Relaxed structures from a DFT study of these cases:
- bis(ethylcyclopentadienyl)ruthenium adsorbed on a full inhibitor layer of butanoic acid (bound by nPrCOOH + NH2* → C4H7O2* + NH3; 4.3 per nm²) on amorphous Si3N4 with 4.3 NH2 and 4.3 NH per nm²
- the reaction N-H* + Ru(EtCp)2 → N-Ru(EtCp)* + EtCpH (Ru(EtCp)2 = bis(ethylcyclopentadienyl)ruthenium) at a full inhibitor layer of butanoic acid (bound by nPrCOOH + NH2* → C4H7O2* + NH3; 4.3 per nm²) on amorphous Si3N4 with 4.3 NH2 and 4.3 NH per nm²
- the reaction [C4H7O2]* + Ru(EtCp)2 → EtCp* + [C4H7O2]Ru(EtCp) (Ru(EtCp)2 = bis(ethylcyclopentadienyl)ruthenium) at a full inhibitor layer of butanoic acid (bound by nPrCOOH + NH2* → C4H7O2* + NH3; 4.3 per nm²) on amorphous Si3N4 with 4.3 NH2 and 4.3 NH per nm²
- bis(ethylcyclopentadienyl)ruthenium adsorbed on a full inhibitor layer of butanoic acid (bound by nPrCOOH + NH2* → C4H7O2* + NH3; 4.3 per nm²), less one molecule per cell, on amorphous Si3N4 with 4.3 NH2 and 4.3 NH per nm²
- the reaction N-H* + Ru(EtCp)2 → N-Ru(EtCp)* + EtCpH (Ru(EtCp)2 = bis(ethylcyclopentadienyl)ruthenium) at a full inhibitor layer of butanoic acid (bound by nPrCOOH + NH2* → C4H7O2* + NH3; 4.3 per nm²), less one molecule per cell, on amorphous Si3N4 with 4.3 NH2 and 4.3 NH per nm²
- the reaction [C4H7O2]* + Ru(EtCp)2 → EtCp* + [C4H7O2]Ru(EtCp) (Ru(EtCp)2 = bis(ethylcyclopentadienyl)ruthenium) at a full inhibitor layer of butanoic acid (bound by nPrCOOH + NH2* → C4H7O2* + NH3; 4.3 per nm²), less one molecule per cell, on amorphous Si3N4 with 4.3 NH2 and 4.3 NH per nm²

They can include metastable forms and reference structures, such as a clean host or a free molecule. Learned potentials proposed many of the starting structures, and made any amorphous part.

A slab (C34H71N41O10RuSi31), relaxed in r2SCAN+rVV10 with the first 39 atoms held:
188
Lattice="10.7284 0 0 0.5929 10.8538 0 0 0 32.5" pbc="T T F"
H 2.188 4.547 6
H 5.754 2.33 6.18
H 10.494 4.261 6.169
H 3.997 7.335 6.398
H 6.981 8.052 6.418
H 3.483 2.948 6.589
H 6.258 10.457 6.727
H 5.228 4.859 6.786
Si 1.007 4.577 6.898
H 1.956 8.568 7.009
H 10.335 1.802 7.179
N 3.734 6.919 7.282
Si 5.192 1.868 7.478
N 3.711 2.662 7.536
N 8.811 6.255 7.483
H 2.967 10.382 7.474
N 5.474 0.144 7.553
H 8.732 0.884 7.606
H 11.187 8.916 7.608
N 0.959 6.191 7.706
Si 7.428 7.49 7.714
N 8.138 0.096 7.828
Si 4.791 5.75 7.882
Si 2.231 7.385 7.867
N 10.335 8.554 8.019
N 1.193 3.546 8.275
Si 10.277 6.88 8.401
N 3.258 10.443 8.433
Si 10.619 2.415 8.501
N 6.178 6.616 8.522
Si 6.697 0.455 8.707
N 6.376 2.136 8.839
Si 2.889 3.427 8.774
Si 9.291 9.658 8.783
Si 8.696 4.95 8.914
N 7.897 8.588 8.904
N 9.094 3.269 8.985
N 3.942 4.813 9.137
N 2.371 7.853 9.543
Si 2.27 0.8 9.612
N 0.548 1.142 9.557
Si 3.478 9.262 9.637
Si 7.495 3.035 9.835
N 9.809 5.949 9.787
N 7.268 4.74 9.88
N 3.09 2.266 9.993
N 4.975 8.646 10.028
Si 6.634 8.92 10.032
Si 6.412 6.196 10.215
N 7.102 10.534 10.337
N 9.642 10.544 10.305
Si 3.915 5.093 10.828
N 3.423 10.568 10.807
Si 10.532 0.258 10.884
Si 1.953 7.072 11.11
N 7.024 7.59 11.079
N 4.996 6.29 11.228
N 2.28 5.334 11.274
N 7.779 2.479 11.473
Si 10.014 5.757 11.458
Si 8.424 10.342 11.502
Si 3.665 2.458 11.613
N 4.649 3.805 11.64
Si 4.699 7.938 11.637
N 0.964 9.675 11.597
N 11.098 7.059 11.756
N 10.48 4.108 11.876
N 3.03 7.994 12.145
N 4.75 1.268 12.188
N 10.495 1.354 12.255
Si 9.423 2.739 12.284
Si 1.431 4.232 12.341
N 8.949 8.871 12.327
Si 4.386 10.706 12.254
Si 10.625 8.581 12.432
Si 6.444 1.745 12.513
N 8.679 6.011 12.477
Si 7.934 7.511 12.486
N 2.215 2.698 12.552
H 4.901 4.125 12.572
N 5.276 9.275 12.614
Si 2.132 9.36 12.841
N 7.375 0.383 12.889
Si 1.284 1.382 13.184
N 2.946 10.831 13.303
H 8.75 5.518 13.377
H 5.526 9.135 13.585
H 7.88 10.699 13.739
O 6.281 2.834 13.788
O 9.063 2.763 13.921
O 1.292 4.906 13.875
O 7.004 7.513 13.892
N 0.843 8.837 13.869
O 3.477 5.283 14.221
C 2.332 5.297 14.623
H 0.88 8.188 14.639
O 0.85 1.696 14.751
O 8.873 4.753 14.941
C 5.741 2.444 14.968
C 9.016 3.547 14.986
C 7.618 7.492 15.097
O 5.373 1.308 15.166
O 8.799 7.716 15.223
H 3.464 7.902 15.231
H 4.91 4.243 15.625
H 9.398 0.774 15.726
C 1.763 1.722 15.768
H 5.668 7.07 15.82
H 6.629 4.13 15.856
H 0.975 6.315 15.899
H 2.648 10.539 15.871
H 7.735 1.242 16.001
O 2.47 2.677 15.954
C 5.701 3.562 15.962
C 1.894 5.727 15.992
H 7.33 9.929 16.081
C 6.676 7.184 16.221
H 5.584 9.739 16.203
C 9.152 2.834 16.307
C 3.162 7.884 16.284
C 8.752 1.367 16.379
H 2.23 8.443 16.387
H 1.595 4.803 16.498
C 1.757 0.465 16.581
H 10.207 2.951 16.591
H 6.988 6.217 16.626
H 3.904 5.899 16.689
H 0.719 0.227 16.841
C 2.969 6.458 16.773
C 6.52 9.651 16.76
H 3.923 8.409 16.864
H 8.589 3.427 17.034
H 10.016 8.691 17.152
C 6.736 8.252 17.313
H 3.675 0.787 17.45
C 5.474 3.099 17.394
H 4.434 2.787 17.498
H 6.494 10.407 17.547
H 6.084 2.21 17.585
H 9.617 6.108 17.689
C 2.678 0.498 17.789
C 8.817 0.869 17.819
H 2.691 6.469 17.829
H 7.702 8.192 17.82
C 10.514 8.138 17.935
H 9.142 10.668 17.903
H 5.974 8.013 18.064
H 9.821 0.989 18.236
C 10.3 6.756 18.222
H 3.36 10.333 18.18
H 5.199 5.074 18.268
C 5.803 4.176 18.419
H 6.855 4.475 18.366
H 8.135 1.437 18.46
H 2.092 2.454 18.52
C 0.788 8.623 18.828
C 2.202 1.434 18.893
H 1.165 9.634 18.864
H 1.236 1.116 19.296
C 0.447 6.39 19.29
H 5.616 3.818 19.434
H 2.912 1.457 19.724
H 0.542 5.408 19.732
C 1.209 7.544 19.674
H 7.476 9.675 19.771
Ru 9.821 7.923 20.006
H 7.04 7.043 20.156
H 3.235 7.218 20.208
H 8.843 4.743 20.392
C 8 9.04 20.47
H 2.882 9.664 20.527
C 2.311 7.574 20.685
C 7.765 7.646 20.681
H 7.22 4.823 21.073
C 8.275 4.708 21.324
C 2.562 8.95 21.289
C 9.043 9.45 21.355
H 9.447 10.446 21.44
H 2.084 6.852 21.476
C 8.663 7.182 21.696
H 1.651 9.34 21.748
H 8.402 3.721 21.772
H 3.345 8.907 22.047
C 9.448 8.306 22.11
C 8.737 5.804 22.276
H 9.766 5.615 22.595
H 10.216 8.283 22.87
H 8.126 5.77 23.188

A slab (C34H71N41O10RuSi31), relaxed in r2SCAN+rVV10 with the first 39 atoms held:
188
Lattice="10.7284 0 0 0.5929 10.8538 0 0 0 32.5" pbc="T T F"
H 2.188 4.547 6
H 5.754 2.33 6.18
H 10.494 4.261 6.169
H 3.997 7.335 6.398
H 6.981 8.052 6.418
H 3.483 2.948 6.589
H 6.258 10.457 6.727
H 5.228 4.859 6.786
Si 1.007 4.577 6.898
H 1.956 8.568 7.009
H 10.335 1.802 7.179
N 3.734 6.919 7.282
Si 5.192 1.868 7.478
N 3.711 2.662 7.536
N 8.811 6.255 7.483
H 2.967 10.382 7.474
N 5.474 0.144 7.553
H 8.732 0.884 7.606
H 11.187 8.916 7.608
N 0.959 6.191 7.706
Si 7.428 7.49 7.714
N 8.138 0.096 7.828
Si 4.791 5.75 7.882
Si 2.231 7.385 7.867
N 10.335 8.554 8.019
N 1.193 3.546 8.275
Si 10.277 6.88 8.401
N 3.258 10.443 8.433
Si 10.619 2.415 8.501
N 6.178 6.616 8.522
Si 6.697 0.455 8.707
N 6.376 2.136 8.839
Si 2.889 3.427 8.774
Si 9.291 9.658 8.783
Si 8.696 4.95 8.914
N 7.897 8.588 8.904
N 9.094 3.269 8.985
N 3.942 4.813 9.137
N 2.371 7.853 9.543
Si 2.268 0.798 9.612
N 0.546 1.145 9.559
Si 3.482 9.261 9.635
Si 7.494 3.034 9.838
N 9.803 5.952 9.791
N 7.27 4.741 9.884
N 3.087 2.265 9.992
N 4.978 8.642 10.025
Si 6.637 8.92 10.036
Si 6.414 6.196 10.216
N 7.102 10.533 10.335
N 9.64 10.544 10.309
Si 3.921 5.09 10.827
N 3.424 10.564 10.804
Si 10.527 0.27 10.887
Si 1.96 7.068 11.102
N 7.026 7.587 11.089
N 4.998 6.29 11.231
N 2.287 5.335 11.272
N 7.782 2.476 11.472
Si 10.013 5.763 11.463
Si 8.419 10.347 11.509
Si 3.671 2.459 11.61
N 4.661 3.801 11.625
Si 4.702 7.94 11.634
N 0.965 9.685 11.588
N 11.103 7.062 11.743
N 10.489 4.119 11.884
N 3.03 7.995 12.138
N 4.75 1.266 12.183
Si 4.386 10.71 12.249
N 10.499 1.364 12.265
Si 9.424 2.748 12.281
Si 1.44 4.239 12.344
N 8.953 8.866 12.331
Si 10.628 8.584 12.404
Si 6.448 1.735 12.521
N 8.693 6.028 12.51
Si 7.922 7.52 12.51
N 2.223 2.707 12.554
H 4.916 4.115 12.558
N 5.275 9.279 12.608
Si 2.133 9.365 12.826
N 7.365 0.37 12.896
Si 1.292 1.394 13.196
N 2.94 10.836 13.293
H 8.785 5.537 13.406
H 5.565 9.182 13.572
H 7.856 10.655 13.735
O 6.275 2.821 13.789
O 9.015 2.807 13.891
O 1.338 4.96 13.868
O 7.063 7.499 13.949
N 0.84 8.826 13.854
O 3.55 5.157 14.166
C 2.416 5.328 14.566
H 0.933 8.119 14.567
O 0.875 1.777 14.749
H 3.93 7.641 14.673
C 5.697 2.487 14.971
C 9.093 3.531 14.997
O 9.138 4.746 15.005
C 7.326 8.131 15.122
O 5.234 1.391 15.189
O 7.653 9.293 15.173
H 9.4 0.751 15.457
H 4.966 4.334 15.599
H 2.792 8.659 15.569
H 7.724 1.139 15.742
H 1.159 6.562 15.734
C 3.621 7.957 15.671
H 3.141 10.793 15.671
H 6.682 4.163 15.787
C 1.678 1.794 15.859
C 5.738 3.631 15.935
C 2.062 5.962 15.88
H 4.444 8.505 16.13
C 8.727 1.247 16.159
H 7.871 6.404 16.155
H 6.171 6.756 16.219
C 9.093 2.72 16.267
O 2.086 2.836 16.303
C 7.157 7.225 16.305
C 1.939 0.437 16.433
H 1.585 10.738 16.449
H 1.748 5.14 16.531
C 3.2 6.755 16.505
H 4.051 6.083 16.645
H 10.1 2.841 16.688
H 8.43 3.241 16.965
H 6.221 9.712 17.308
C 5.536 3.231 17.389
H 9.144 10.355 17.422
C 8.777 0.564 17.518
H 2.885 7.074 17.502
H 6.102 2.317 17.597
H 4.485 2.982 17.55
H 0.517 7.576 17.562
H 3.555 1.036 17.691
C 7.373 7.896 17.654
H 8.355 8.373 17.651
C 2.647 0.436 17.777
H 9.765 0.666 17.976
H 10.012 5.218 17.99
C 6.306 8.91 18.044
H 3.566 10.266 17.987
H 5.328 8.43 18.144
H 8.052 0.998 18.212
H 7.029 4.585 18.199
H 5.404 5.257 18.182
C 5.973 4.337 18.341
H 7.43 7.113 18.415
C 10.765 7.268 18.478
H 3.043 4.709 18.62
H 1.392 1.938 18.707
C 10.106 6.02 18.71
C 1.78 0.94 18.922
H 6.547 9.367 19.007
H 0.929 0.275 19.089
H 8.875 3.434 19.196
H 5.83 4.045 19.383
C 2.824 5.075 19.612
H 3.797 7.096 19.673
C 10.658 8.054 19.664
H 11.051 9.051 19.804
H 2.347 0.991 19.854
C 9.586 6.028 20.048
Ru 1.035 6.217 20.112
C 3.216 6.331 20.167
C 9.038 3.554 20.268
H 10.075 3.283 20.474
H 1.661 3.386 20.506
H 7.695 5.211 20.54
C 2.084 4.373 20.611
C 9.93 7.292 20.625
C 8.753 4.98 20.719
H 8.384 2.846 20.779
C 2.711 6.401 21.502
H 9.67 7.612 21.623
H 8.9 5.064 21.801
C 2.005 5.186 21.786
H 2.838 7.232 22.178
H 0.565 4.075 22.864
C 1.381 4.771 23.081
H 10.861 6.511 23.38
H 2.121 4.2 23.656
C 0.868 5.924 23.933
H 1.678 6.594 24.225
H 0.401 5.554 24.847

A slab (C34H71N41O10RuSi31), relaxed in r2SCAN+rVV10 with the first 39 atoms held:
188
Lattice="10.7284 0 0 0.5929 10.8538 0 0 0 32.5" pbc="T T F"
H 2.188 4.547 6
H 5.754 2.33 6.18
H 10.494 4.261 6.169
H 3.997 7.335 6.398
H 6.981 8.052 6.418
H 3.483 2.948 6.589
H 6.258 10.457 6.727
H 5.228 4.859 6.786
Si 1.007 4.577 6.898
H 1.956 8.568 7.009
H 10.335 1.802 7.179
N 3.734 6.919 7.282
Si 5.192 1.868 7.478
N 3.711 2.662 7.536
N 8.811 6.255 7.483
H 2.967 10.382 7.474
N 5.474 0.144 7.553
H 8.732 0.884 7.606
H 11.187 8.916 7.608
N 0.959 6.191 7.706
Si 7.428 7.49 7.714
N 8.138 0.096 7.828
Si 4.791 5.75 7.882
Si 2.231 7.385 7.867
N 10.335 8.554 8.019
N 1.193 3.546 8.275
Si 10.277 6.88 8.401
N 3.258 10.443 8.433
Si 10.619 2.415 8.501
N 6.178 6.616 8.522
Si 6.697 0.455 8.707
N 6.376 2.136 8.839
Si 2.889 3.427 8.774
Si 9.291 9.658 8.783
Si 8.696 4.95 8.914
N 7.897 8.588 8.904
N 9.094 3.269 8.985
N 3.942 4.813 9.137
N 2.371 7.853 9.543
Si 2.27 0.799 9.611
N 0.549 1.144 9.558
Si 3.477 9.263 9.638
Si 7.493 3.036 9.836
N 9.809 5.948 9.788
N 7.268 4.741 9.881
N 3.09 2.266 9.992
N 4.975 8.647 10.028
Si 6.633 8.921 10.031
Si 6.412 6.197 10.215
N 7.103 10.534 10.336
N 9.644 10.547 10.302
Si 3.916 5.091 10.829
N 3.421 10.568 10.808
Si 10.532 0.261 10.884
Si 1.955 7.071 11.108
N 7.02 7.592 11.082
N 4.995 6.29 11.227
N 2.279 5.333 11.27
N 7.775 2.484 11.477
Si 10.014 5.758 11.46
Si 8.426 10.34 11.498
Si 3.666 2.456 11.611
N 4.65 3.804 11.641
Si 4.701 7.938 11.637
N 0.965 9.677 11.595
N 11.1 7.059 11.755
N 10.48 4.111 11.883
N 3.029 7.994 12.145
N 4.749 1.265 12.183
N 10.492 1.358 12.256
Si 9.42 2.741 12.288
Si 1.432 4.232 12.338
N 8.953 8.869 12.32
Si 4.383 10.706 12.256
Si 10.627 8.582 12.427
Si 6.444 1.738 12.513
N 2.215 2.698 12.549
N 8.681 6.017 12.48
Si 7.935 7.515 12.487
H 4.889 4.122 12.577
N 5.273 9.276 12.615
Si 2.132 9.361 12.84
N 7.381 0.379 12.884
Si 1.283 1.384 13.186
N 2.943 10.832 13.306
H 8.721 5.51 13.373
H 5.523 9.139 13.586
H 7.876 10.695 13.733
O 6.265 2.799 13.812
O 9.056 2.767 13.923
O 1.315 4.909 13.874
O 7.012 7.53 13.893
N 0.841 8.835 13.865
O 3.51 5.282 14.172
C 2.374 5.296 14.599
H 0.875 8.186 14.636
O 0.839 1.698 14.75
O 8.749 4.743 14.944
C 5.723 2.34 14.965
C 8.941 3.544 14.988
O 5.425 1.175 15.116
C 7.598 7.52 15.114
H 3.376 8.002 15.212
O 8.773 7.755 15.271
H 9.399 0.792 15.697
H 4.642 3.953 15.704
C 1.73 1.678 15.785
H 5.62 7.171 15.779
H 6.367 4.137 15.873
H 1.022 6.252 15.922
H 2.489 10.487 15.919
H 7.723 1.186 15.989
O 2.502 2.583 15.972
C 5.554 3.416 15.991
C 1.97 5.709 15.982
C 6.624 7.191 16.204
C 9.079 2.83 16.309
C 3.112 7.937 16.273
H 7.357 9.909 16.313
C 8.735 1.347 16.364
H 2.149 8.429 16.424
H 5.612 9.759 16.435
H 1.735 4.77 16.495
H 6.868 6.169 16.517
C 1.613 0.435 16.609
H 10.126 2.981 16.608
H 3.996 5.997 16.603
C 3.03 6.492 16.731
H 0.554 0.258 16.818
H 3.858 8.496 16.841
H 8.486 3.4 17.031
C 6.547 9.595 16.975
H 4.698 2.092 17.423
C 5.446 2.883 17.41
C 6.72 8.143 17.392
H 9.897 8.492 17.387
H 3.514 0.518 17.578
H 9.898 5.836 17.606
H 6.394 2.421 17.7
C 8.827 0.826 17.794
H 2.794 6.468 17.795
H 6.554 10.272 17.833
H 9.244 10.605 17.846
C 2.466 0.406 17.866
H 7.682 8.004 17.893
H 5.948 7.858 18.116
C 10.47 7.935 18.113
H 9.809 1.029 18.229
H 4.056 4.336 18.205
C 10.473 6.51 18.227
H 2.969 10.263 18.308
H 8.09 1.312 18.439
C 5.062 3.966 18.409
H 5.743 4.822 18.359
H 2.196 2.466 18.487
C 2.089 1.461 18.899
C 0.635 8.455 19.099
H 1.054 1.34 19.231
C 0.652 6.155 19.275
H 0.838 9.501 19.283
H 5.077 3.586 19.433
H 0.89 5.152 19.604
H 3.8 8.284 19.607
H 9.249 4.127 19.68
H 2.727 1.391 19.782
H 3.905 6.536 19.821
C 1.206 7.36 19.827
H 7.056 6.32 19.867
H 7.535 3.942 20.051
Ru 9.783 7.345 20.108
H 7.355 8.983 20.152
C 3.676 7.475 20.332
C 8.542 3.83 20.458
C 7.719 6.809 20.565
H 8.693 2.771 20.677
C 7.878 8.223 20.713
C 2.251 7.464 20.894
H 4.413 7.614 21.124
C 8.598 6.152 21.486
H 2.078 8.378 21.468
H 2.138 6.63 21.593
C 8.737 4.677 21.71
C 8.851 8.452 21.734
H 9.726 4.485 22.137
H 9.195 9.415 22.078
C 9.293 7.178 22.21
H 8.011 4.366 22.472
H 10.034 7.008 22.977

A slab (C30H66N42O8RuSi31), relaxed in r2SCAN+rVV10 with the first 39 atoms held:
178
Lattice="10.7284 0 0 0.5929 10.8538 0 0 0 30" pbc="T T F"
H 2.188 4.547 6
H 5.754 2.33 6.18
H 10.494 4.261 6.169
H 3.997 7.335 6.398
H 6.981 8.052 6.418
H 3.483 2.948 6.589
H 6.258 10.457 6.727
H 5.228 4.859 6.786
Si 1.007 4.577 6.898
H 1.956 8.568 7.009
H 10.335 1.802 7.178
N 3.734 6.919 7.282
Si 5.192 1.868 7.478
N 3.711 2.662 7.536
N 8.811 6.255 7.483
H 2.967 10.382 7.474
N 5.474 0.144 7.553
H 8.732 0.884 7.606
H 11.187 8.916 7.608
N 0.959 6.191 7.706
Si 7.428 7.49 7.714
N 8.138 0.096 7.828
Si 4.791 5.75 7.882
Si 2.231 7.385 7.867
N 10.335 8.554 8.019
N 1.193 3.546 8.275
Si 10.277 6.88 8.401
N 3.258 10.443 8.433
Si 10.619 2.415 8.501
N 6.178 6.616 8.522
Si 6.697 0.455 8.707
N 6.376 2.136 8.839
Si 2.889 3.427 8.774
Si 9.291 9.658 8.783
Si 8.696 4.95 8.914
N 7.897 8.588 8.904
N 9.094 3.269 8.985
N 3.942 4.813 9.137
N 2.371 7.853 9.543
Si 2.255 0.794 9.617
N 0.536 1.147 9.574
Si 3.477 9.263 9.64
Si 7.492 3.03 9.841
N 9.806 5.952 9.781
N 7.275 4.741 9.895
N 3.084 2.258 9.982
N 4.976 8.648 10.035
Si 6.635 8.92 10.034
Si 6.417 6.198 10.213
N 7.107 10.529 10.34
N 9.643 10.525 10.319
Si 3.937 5.087 10.828
N 3.397 10.559 10.818
Si 10.516 0.28 10.913
Si 1.972 7.068 11.099
N 7.03 7.588 11.085
N 5.007 6.29 11.237
N 2.309 5.34 11.274
Si 10.046 5.748 11.444
N 7.761 2.452 11.467
Si 8.424 10.326 11.515
Si 3.671 2.448 11.592
N 4.67 3.788 11.62
Si 4.706 7.943 11.644
N 0.947 9.697 11.633
N 11.112 7.061 11.72
N 10.533 4.11 11.818
N 4.74 1.246 12.146
N 3.032 7.996 12.142
N 10.471 1.372 12.294
Si 9.412 2.788 12.31
Si 1.456 4.228 12.318
Si 4.358 10.707 12.27
Si 10.634 8.561 12.418
N 8.953 8.844 12.362
Si 6.431 1.7 12.486
N 2.23 2.695 12.538
N 8.75 6.029 12.513
Si 7.93 7.492 12.5
H 4.904 4.094 12.561
N 5.265 9.283 12.626
Si 2.128 9.357 12.848
N 7.37 0.355 12.908
Si 1.28 1.413 13.218
H 8.524 5.273 13.158
N 2.912 10.837 13.332
H 5.554 9.205 13.593
H 7.762 10.615 13.711
O 6.235 2.713 13.823
N 8.978 3.341 13.87
O 1.363 4.948 13.859
O 7.017 7.388 13.898
N 0.86 8.741 13.869
O 3.585 5.052 14.163
H 8.251 2.906 14.413
H 9.733 3.669 14.46
H 0.996 7.967 14.503
C 2.457 5.252 14.566
O 0.932 1.99 14.724
H 4.157 7.5 14.762
H 9.424 0.483 14.869
C 5.574 2.272 14.928
O 5.112 1.16 15.014
C 7.141 7.99 15.099
O 7.376 9.172 15.215
H 8.316 5.528 15.512
H 2.913 8.49 15.527
H 5.269 4.256 15.562
H 0.664 10.568 15.584
C 3.747 7.813 15.724
C 10.065 0.503 15.763
C 10.792 1.812 15.753
H 1.251 6.471 15.817
C 2.14 5.843 15.913
C 5.572 3.307 16.011
H 6.059 6.427 16.005
H 9.746 7.532 16.044
C 6.94 7.029 16.233
H 7.317 0.842 16.297
H 6.62 3.432 16.309
H 4.494 8.401 16.261
C 8.146 6.104 16.427
H 1.819 5.002 16.542
C 3.301 6.604 16.539
H 2.559 0.242 16.55
O 10.674 2.698 16.562
H 4.14 5.914 16.663
C 9.404 6.854 16.832
C 9.262 0.25 17.03
H 3.661 3.103 16.951
C 7.999 1.092 17.113
H 8.251 2.154 17.069
H 10.207 6.151 17.054
H 6.763 7.604 17.142
H 9.585 10.043 17.056
C 4.712 2.929 17.206
H 7.885 5.381 17.204
H 4.8 1.854 17.386
H 1.951 8.834 17.424
C 2.116 0.086 17.525
H 3.014 6.923 17.545
H 9.226 7.459 17.726
H 6.276 9.814 17.693
H 9.899 0.443 17.895
H 7.467 0.913 18.049
C 2.087 9.739 17.993
H 5.034 4.778 18.319
H 2.415 2.057 18.545
C 5.096 3.696 18.464
C 2.052 1.042 18.585
C 5.881 9.717 18.696
H 6.125 3.464 18.755
H 5.117 7.606 18.782
H 0.919 7.249 18.865
Ru 3.82 10.181 19.232
H 4.448 3.436 19.303
C 5.268 8.558 19.27
C 1.648 9.939 19.341
H 5.663 0.893 19.559
C 1.404 0.427 19.699
C 5.872 10.746 19.688
C 1.164 7.515 19.895
H 10.519 9.169 19.997
H 2.226 7.311 20.05
C 0.858 8.981 20.175
H 0.583 6.862 20.547
C 4.886 8.878 20.609
H 1.194 0.893 20.651
C 5.255 10.237 20.877
H 1.034 9.206 21.231
H 4.409 8.211 21.313
H 3.512 1.853 21.411
H 5.254 2.052 21.605
C 4.363 1.606 22.05
C 4.507 0.095 22.183
H 4.233 10.535 22.707
H 5.971 10.724 22.812
H 4.213 2.071 23.025

A slab (C30H66N42O8RuSi31), relaxed in r2SCAN+rVV10 with the first 39 atoms held:
178
Lattice="10.7284 0 0 0.5929 10.8538 0 0 0 30" pbc="T T F"
H 2.188 4.547 6
H 5.754 2.33 6.18
H 10.494 4.261 6.169
H 3.997 7.335 6.398
H 6.981 8.052 6.418
H 3.483 2.948 6.589
H 6.258 10.457 6.727
H 5.228 4.859 6.786
Si 1.007 4.577 6.898
H 1.956 8.568 7.009
H 10.335 1.802 7.178
N 3.734 6.919 7.282
Si 5.192 1.868 7.478
N 3.711 2.662 7.536
N 8.811 6.255 7.483
H 2.967 10.382 7.474
N 5.474 0.144 7.553
H 8.732 0.884 7.606
H 11.187 8.916 7.608
N 0.959 6.191 7.706
Si 7.428 7.49 7.714
N 8.138 0.096 7.828
Si 4.791 5.75 7.882
Si 2.231 7.385 7.867
N 10.335 8.554 8.019
N 1.193 3.546 8.275
Si 10.277 6.88 8.401
N 3.258 10.443 8.433
Si 10.619 2.415 8.501
N 6.178 6.616 8.522
Si 6.697 0.455 8.707
N 6.376 2.136 8.839
Si 2.889 3.427 8.774
Si 9.291 9.658 8.783
Si 8.696 4.95 8.914
N 7.897 8.588 8.904
N 9.094 3.269 8.985
N 3.942 4.813 9.137
N 2.371 7.853 9.543
Si 2.263 0.798 9.615
N 0.544 1.151 9.573
Si 3.478 9.261 9.638
Si 7.488 3.035 9.837
N 9.799 5.959 9.784
N 7.271 4.743 9.887
N 3.092 2.263 9.991
N 4.977 8.646 10.028
Si 6.636 8.919 10.037
Si 6.419 6.201 10.215
N 7.109 10.53 10.34
N 9.652 10.532 10.304
Si 3.932 5.086 10.83
N 3.407 10.562 10.812
Si 10.525 0.275 10.906
Si 1.966 7.065 11.1
N 7.029 7.591 11.095
N 5.005 6.288 11.231
N 2.3 5.335 11.265
Si 10.03 5.75 11.448
N 7.749 2.476 11.471
Si 8.439 10.318 11.496
Si 3.669 2.45 11.61
N 4.66 3.794 11.647
Si 4.701 7.938 11.636
N 0.959 9.689 11.616
N 11.109 7.054 11.733
N 10.517 4.104 11.799
N 3.031 7.996 12.137
N 4.742 1.248 12.186
N 10.473 1.368 12.289
Si 9.408 2.788 12.304
Si 1.438 4.23 12.309
N 8.967 8.847 12.338
Si 4.363 10.702 12.259
Si 10.641 8.562 12.422
Si 6.452 1.71 12.498
N 8.718 6.016 12.508
Si 7.941 7.5 12.511
N 2.224 2.699 12.553
H 4.893 4.109 12.587
N 5.259 9.28 12.612
Si 2.135 9.359 12.843
N 7.416 0.369 12.872
Si 1.276 1.404 13.212
H 8.56 5.299 13.214
N 2.925 10.839 13.325
H 5.527 9.137 13.576
H 7.89 10.715 13.736
O 1.281 4.932 13.841
O 6.174 2.622 13.902
N 8.964 3.319 13.865
O 7.013 7.602 13.906
N 0.863 8.785 13.863
O 3.466 5.356 14.143
H 8.241 2.865 14.402
H 9.695 3.682 14.463
C 2.322 5.401 14.544
H 0.928 8.11 14.609
O 0.933 1.924 14.746
H 9.894 0.035 14.781
C 5.58 1.957 14.94
H 3.708 2.848 15.012
C 7.528 7.854 15.138
O 5.839 0.799 15.182
O 8.702 7.727 15.389
C 10.707 1.793 15.696
C 4.573 2.764 15.686
H 6.081 9.273 15.696
C 10.007 0.473 15.775
H 4.943 3.786 15.801
H 0.93 6.419 15.799
C 1.909 5.936 15.884
H 3.12 7.709 15.892
H 5.616 7.611 15.96
C 6.449 8.311 16.079
H 9.019 0.643 16.209
H 1.672 10.23 16.235
H 7.915 3.972 16.284
O 10.529 2.704 16.469
H 1.725 5.051 16.505
H 3.908 6.283 16.531
C 2.959 6.828 16.525
H 10.909 9.385 16.6
C 0.674 10.36 16.666
H 3.796 1.124 16.824
C 4.173 2.134 17.012
H 2.191 3.003 17.173
C 7.44 3.882 17.249
H 8.704 9.563 17.233
H 6.129 5.696 17.334
C 6.868 8.461 17.535
H 7.284 10.591 17.463
H 5.067 2.027 17.632
C 3.123 2.958 17.742
H 9.688 6.964 17.75
C 6.509 4.807 17.814
C 7.768 9.665 17.783
H 3.476 3.98 17.909
C 2.584 7.251 17.937
H 7.362 7.544 17.864
H 0.273 4.612 18.028
H 1.628 7.778 17.952
H 8.348 2.02 18.082
H 5.958 8.555 18.136
C 0.768 10.81 18.117
H 0.665 0.928 18.208
C 7.668 2.848 18.21
H 3.34 7.913 18.364
H 9.908 0.049 18.559
H 2.482 6.383 18.592
C 9.733 6.358 18.644
H 2.893 2.527 18.719
H 1.33 10.089 18.712
C 10.441 5.126 18.792
H 8.012 9.756 18.844
Ru 8.317 4.751 19.028
C 6.167 4.344 19.12
C 6.879 3.129 19.375
H 5.472 4.817 19.799
C 9.058 6.624 19.877
H 8.248 0.787 20.144
C 10.204 4.642 20.113
H 8.438 7.484 20.082
H 5.89 1.581 20.427
H 10.604 3.73 20.532
C 6.729 2.271 20.591
C 9.343 5.561 20.794
C 7.973 1.469 20.95
H 8.821 2.133 21.124
H 6.438 2.905 21.434
H 7.807 0.872 21.848
H 6.779 5.549 21.886
C 8.911 5.458 22.223
H 7.498 7.109 22.28
H 8.935 4.404 22.517
C 7.532 6.041 22.503
H 9.654 5.966 22.852
H 7.262 5.915 23.553
